Relaxed surfaces of Sc3SiSe2 (C2/c)

Miller indices refer to the conventional cell with roughly a = 6.7 Å, b = 11.6 Å, c = 6.7 Å, beta = 109.7°. A slab's termination, or an adsorbate's site, needn't be the most stable one. Unless it was free, the lattice is the bulk crystal's, which may come from another functional.

A (131) slab (24 Sc, 16 Se and 8 Si atoms), relaxed in r2SCAN:
48
Lattice="8.6284 0 0 3.4312 10.4332 0 0 0 23.2824" pbc="T T F"
Se 1.727 0.909 7.444
Si 5.16 2.684 7.449
Si 8.642 4.391 7.404
Se 3.479 6.156 7.416
Se 6.896 7.918 7.402
Se 10.347 9.618 7.404
Sc 4.368 0.192 7.697
Sc 7.722 1.898 7.682
Sc 2.585 3.541 7.674
Sc 6.099 5.19 7.688
Sc 9.454 6.924 7.749
Sc 4.314 8.745 7.793
Sc 5.183 2.666 10.246
Sc 8.653 4.482 10.152
Sc 3.385 6.25 10.243
Sc 6.898 7.871 10.235
Sc 10.404 9.498 10.235
Se 4.361 0.049 10.305
Sc 1.709 0.842 10.295
Se 7.775 1.786 10.306
Se 2.587 3.525 10.305
Se 6.005 5.273 10.343
Si 9.454 7.014 10.339
Si 4.337 8.74 10.332
Si 5.21 2.633 12.943
Se 8.66 4.374 12.939
Sc 4.26 0.149 13.048
Si 1.699 0.907 12.951
Sc 7.766 1.776 13.047
Sc 2.65 3.397 13.039
Se 3.449 6.122 12.977
Sc 9.481 6.981 13.036
Se 6.89 7.861 12.976
Sc 4.327 8.805 12.987
Se 10.303 9.598 12.978
Sc 6.012 5.165 13.13
Sc 1.721 0.902 15.49
Sc 5.21 2.723 15.534
Sc 8.565 4.457 15.594
Sc 3.451 6.106 15.609
Sc 6.942 7.749 15.6
Sc 10.296 9.455 15.586
Si 9.505 6.963 15.834
Se 4.309 8.738 15.838
Se 4.317 0.029 15.879
Se 7.769 1.729 15.88
Se 2.557 3.491 15.867
Si 6.023 5.256 15.879

A (10-1) slab (24 Sc, 16 Se and 8 Si atoms), relaxed in r2SCAN:
48
Lattice="7.7315 0 0 0 11.5864 0 0 0 23.3203" pbc="T T F"
Si 4.849 0.999 7.415
Si 0.983 4.794 7.415
Se 0.986 8.724 7.407
Se 4.852 8.656 7.407
Se 1.001 0.945 7.473
Se 4.866 4.848 7.473
Sc 2.919 2.894 7.692
Sc 6.785 2.899 7.692
Sc 6.889 6.663 7.717
Sc 3.024 10.717 7.717
Sc 2.853 6.705 7.756
Sc 6.718 10.674 7.756
Sc 4.923 0.902 10.176
Sc 1.057 4.892 10.176
Sc 0.901 0.903 10.326
Se 2.908 2.848 10.324
Se 6.773 2.945 10.324
Sc 4.766 4.89 10.326
Si 2.913 6.804 10.331
Sc 0.981 8.69 10.251
Sc 4.847 8.69 10.251
Si 6.779 10.575 10.331
Se 6.776 6.745 10.353
Se 2.911 10.634 10.353
Si 0.953 1.011 12.989
Se 4.821 0.952 12.967
Se 0.955 4.841 12.967
Si 4.818 4.782 12.989
Sc 2.965 6.697 12.994
Se 0.958 8.641 12.997
Se 4.824 8.738 12.997
Sc 6.831 10.683 12.994
Sc 2.885 2.897 13.069
Sc 6.751 2.897 13.069
Sc 6.675 6.695 13.144
Sc 2.809 10.685 13.144
Sc 1.013 0.912 15.565
Sc 4.708 0.87 15.603
Sc 0.842 4.924 15.603
Sc 4.879 4.881 15.565
Sc 0.946 8.687 15.629
Sc 4.812 8.693 15.629
Se 2.865 6.738 15.848
Se 6.731 10.642 15.848
Se 2.879 2.931 15.913
Se 6.745 2.862 15.913
Si 6.748 6.793 15.905
Si 2.882 10.587 15.905
